Relaxed structures from a DFT study of CF adsorbed on bare Co(0001)

They can include metastable forms and reference structures, such as a clean host or a free molecule. Learned potentials proposed many of the starting structures, and made any amorphous part.

A slab (CCo64F, net moment 115.1 μB), relaxed in r2SCAN+rVV10 with the first 32 atoms held:
66
Lattice="9.8533 0 0 -4.9267 8.5332 0 0 0 23" pbc="T T F"
Co 0 1.422 5
Co 2.463 1.422 5
Co 4.927 1.422 5
Co 7.39 1.422 5
Co -1.232 3.555 5
Co 1.232 3.555 5
Co 3.695 3.555 5
Co 6.158 3.555 5
Co -2.463 5.689 5
Co 0 5.689 5
Co 2.463 5.689 5
Co 4.927 5.689 5
Co -3.695 7.822 5
Co -1.232 7.822 5
Co 1.232 7.822 5
Co 3.695 7.822 5
Co 1.232 0.711 7.001
Co 3.695 0.711 7.001
Co 6.158 0.711 7.001
Co 8.622 0.711 7.001
Co 0 2.844 7.001
Co 2.463 2.844 7.001
Co 4.927 2.844 7.001
Co 7.39 2.844 7.001
Co -1.232 4.978 7.001
Co 1.232 4.978 7.001
Co 3.695 4.978 7.001
Co 6.158 4.978 7.001
Co -2.463 7.111 7.001
Co 0 7.111 7.001
Co 2.463 7.111 7.001
Co 4.927 7.111 7.001
Co 2.42 5.713 9.049
Co 3.652 7.848 9.049
Co -0.032 1.448 9.094
Co 2.422 1.446 9.096
Co 4.889 1.441 9.052
Co 7.35 1.442 9.051
Co -1.265 3.575 9.058
Co 1.193 3.571 9.094
Co 3.651 3.574 9.059
Co 6.119 3.578 9.06
Co -2.502 5.712 9.06
Co -0.037 5.713 9.051
Co 4.885 5.713 9.059
Co -1.267 7.845 9.052
Co 1.192 7.845 9.059
Co -3.732 7.851 9.058
Co 3.676 0.722 10.991
Co 6.128 0.734 10.974
Co 8.58 0.726 10.99
Co 4.887 2.864 10.978
Co 7.365 2.864 10.977
Co -1.261 4.99 10.977
Co 1.198 5.007 10.989
Co 3.657 4.987 10.977
Co 6.123 4.998 10.989
Co -2.5 7.136 10.978
Co -0.035 7.126 10.974
Co 2.439 7.125 10.972
Co 4.9 7.14 10.977
Co 1.204 0.722 11.11
Co -0.045 2.87 11.109
Co 2.44 2.863 11.111
C 1.194 2.154 12.312
F 1.195 2.152 13.628

A slab (CCo64F, net moment 102.5 μB), relaxed in rev-vdW-DF2 with the first 32 atoms held:
66
Lattice="9.8918 0 0 -4.9459 8.5665 0 0 0 23.0897" pbc="T T F"
Co 0 1.428 5.019
Co 2.473 1.428 5.019
Co 4.946 1.428 5.019
Co 7.419 1.428 5.019
Co -1.237 3.569 5.019
Co 1.237 3.569 5.019
Co 3.709 3.569 5.019
Co 6.182 3.569 5.019
Co -2.473 5.711 5.019
Co 0 5.711 5.019
Co 2.473 5.711 5.019
Co 4.946 5.711 5.019
Co -3.709 7.853 5.019
Co -1.237 7.853 5.019
Co 1.237 7.853 5.019
Co 3.709 7.853 5.019
Co 1.237 0.714 7.028
Co 3.709 0.714 7.028
Co 6.182 0.714 7.028
Co 8.656 0.714 7.028
Co 0 2.855 7.028
Co 2.473 2.855 7.028
Co 4.946 2.855 7.028
Co 7.419 2.855 7.028
Co -1.237 4.997 7.028
Co 1.237 4.997 7.028
Co 3.709 4.997 7.028
Co 6.182 4.997 7.028
Co -2.473 7.139 7.028
Co 0 7.139 7.028
Co 2.473 7.139 7.028
Co 4.946 7.139 7.028
Co 0.003 1.426 9.05
Co 4.955 1.425 9.049
Co -2.466 5.704 9.049
Co 2.478 1.423 9.081
Co 7.425 1.425 9.072
Co -1.231 3.565 9.072
Co 1.242 3.567 9.06
Co 3.716 3.567 9.06
Co 6.188 3.566 9.07
Co 0.007 5.707 9.06
Co 2.479 5.707 9.066
Co 4.951 5.707 9.061
Co -1.232 7.85 9.082
Co 1.244 7.849 9.061
Co 3.714 7.849 9.06
Co -3.703 7.851 9.08
Co 6.176 0.71 11.007
Co 8.668 0.71 11.007
Co 0.01 2.847 11.007
Co 4.942 2.847 11.005
Co 2.476 2.867 11.011
Co 7.423 2.853 11.015
Co -1.236 5.004 11.006
Co 1.238 4.995 11.003
Co 3.714 4.995 11.004
Co 6.188 5.004 11.005
Co 0.014 7.131 11.011
Co 2.476 7.139 11.003
Co 4.937 7.13 11.011
Co 1.235 0.714 11.091
Co 3.719 0.719 11.089
Co -2.472 7.128 11.089
C -2.466 8.562 12.285
F -2.456 8.556 13.614

A slab (CCo64F, net moment 104.8 μB), relaxed in vdW-DF2 with the first 32 atoms held:
66
Lattice="10.2031 0 0 -5.1016 8.8362 0 0 0 23.8165" pbc="T T F"
Co 0 1.472 5.178
Co 2.55 1.472 5.178
Co 5.102 1.472 5.178
Co 7.652 1.472 5.178
Co -1.276 3.681 5.178
Co 1.276 3.681 5.178
Co 3.826 3.681 5.178
Co 6.377 3.681 5.178
Co -2.55 5.891 5.178
Co 0 5.891 5.178
Co 2.55 5.891 5.178
Co 5.102 5.891 5.178
Co -3.826 8.1 5.178
Co -1.276 8.1 5.178
Co 1.276 8.1 5.178
Co 3.826 8.1 5.178
Co 1.276 0.736 7.25
Co 3.826 0.736 7.25
Co 6.377 0.736 7.25
Co 8.928 0.736 7.25
Co 0 2.945 7.25
Co 2.55 2.945 7.25
Co 5.102 2.945 7.25
Co 7.652 2.945 7.25
Co -1.276 5.155 7.25
Co 1.276 5.155 7.25
Co 3.826 5.155 7.25
Co 6.377 5.155 7.25
Co -2.55 7.363 7.25
Co 0 7.363 7.25
Co 2.55 7.363 7.25
Co 5.102 7.363 7.25
Co 0.006 1.469 9.338
Co 5.111 1.467 9.337
Co 1.282 3.677 9.346
Co 3.834 3.677 9.346
Co -2.542 5.885 9.338
Co 0.008 5.884 9.346
Co 5.109 5.886 9.346
Co 1.284 8.095 9.346
Co 3.833 8.095 9.346
Co 2.557 1.464 9.377
Co 7.66 1.469 9.362
Co -1.269 3.676 9.362
Co 6.384 3.677 9.359
Co 2.559 5.886 9.356
Co -3.816 8.098 9.377
Co -1.27 8.097 9.377
Co 5.098 2.934 11.348
Co 1.276 5.151 11.347
Co 3.833 5.15 11.347
Co 6.384 5.162 11.348
Co 2.555 7.365 11.347
Co 6.37 0.731 11.35
Co 8.942 0.732 11.351
Co 0.01 2.935 11.351
Co 7.656 2.943 11.361
Co 2.554 2.964 11.35
Co -1.275 5.163 11.35
Co 0.024 7.35 11.35
Co 5.087 7.351 11.35
Co 1.266 0.741 11.465
Co 3.843 0.743 11.463
Co -2.548 7.346 11.463
C -2.546 8.835 12.645
F -2.536 8.828 14.004

A slab (CCo64F, net moment 107.8 μB), relaxed in RPBE with the first 32 atoms held:
66
Lattice="10.0524 0 0 -5.0262 8.7056 0 0 0 23.4646" pbc="T T F"
Co 0 1.451 5.101
Co 2.513 1.451 5.101
Co 5.027 1.451 5.101
Co 7.539 1.451 5.101
Co -1.257 3.627 5.101
Co 1.257 3.627 5.101
Co 3.77 3.627 5.101
Co 6.282 3.627 5.101
Co -2.513 5.804 5.101
Co 0 5.804 5.101
Co 2.513 5.804 5.101
Co 5.026 5.804 5.101
Co -3.77 7.98 5.101
Co -1.257 7.98 5.101
Co 1.257 7.98 5.101
Co 3.77 7.98 5.101
Co 1.257 0.725 7.142
Co 3.77 0.725 7.142
Co 6.282 0.725 7.142
Co 8.796 0.725 7.142
Co 0 2.901 7.142
Co 2.513 2.901 7.142
Co 5.027 2.901 7.142
Co 7.539 2.901 7.142
Co -1.257 5.079 7.142
Co 1.257 5.079 7.142
Co 3.77 5.079 7.142
Co 6.282 5.079 7.142
Co -2.513 7.255 7.142
Co 0 7.255 7.142
Co 2.513 7.255 7.142
Co 5.027 7.255 7.142
Co 2.509 1.45 9.242
Co -0.004 1.454 9.21
Co 5.024 1.452 9.21
Co 7.536 1.453 9.226
Co -1.26 3.629 9.226
Co 1.253 3.629 9.214
Co 3.766 3.63 9.214
Co 6.279 3.629 9.223
Co -2.515 5.805 9.211
Co -0.002 5.804 9.215
Co 2.51 5.805 9.222
Co 5.022 5.806 9.214
Co -3.771 7.984 9.242
Co -1.26 7.982 9.243
Co 1.255 7.981 9.215
Co 3.765 7.981 9.214
Co 6.271 0.725 11.185
Co 8.803 0.725 11.185
Co 0.003 2.896 11.185
Co 2.51 2.917 11.189
Co 5.017 2.895 11.183
Co 7.537 2.903 11.193
Co -1.262 5.089 11.185
Co 1.253 5.078 11.181
Co 3.77 5.078 11.18
Co 6.284 5.089 11.183
Co 0.012 7.248 11.189
Co 5.011 7.25 11.189
Co 2.512 7.258 11.181
Co 1.252 0.727 11.288
Co 3.767 0.725 11.288
Co -2.514 7.257 11.288
C 2.506 0.005 12.491
F 2.512 0.001 13.832

The free adsorbate (CF, net moment 1 μB), relaxed in rev-vdW-DF2:
2
CF
C -0.444 0.128 0.446
F 0.444 -0.128 -0.446

The free adsorbate (CF, net moment 1 μB), relaxed in vdW-DF2:
2
CF
C -0.449 0.13 0.451
F 0.449 -0.13 -0.451

The free adsorbate (CF, net moment 1 μB), relaxed in RPBE:
2
CF
C -0.447 0.129 0.449
F 0.447 -0.129 -0.449
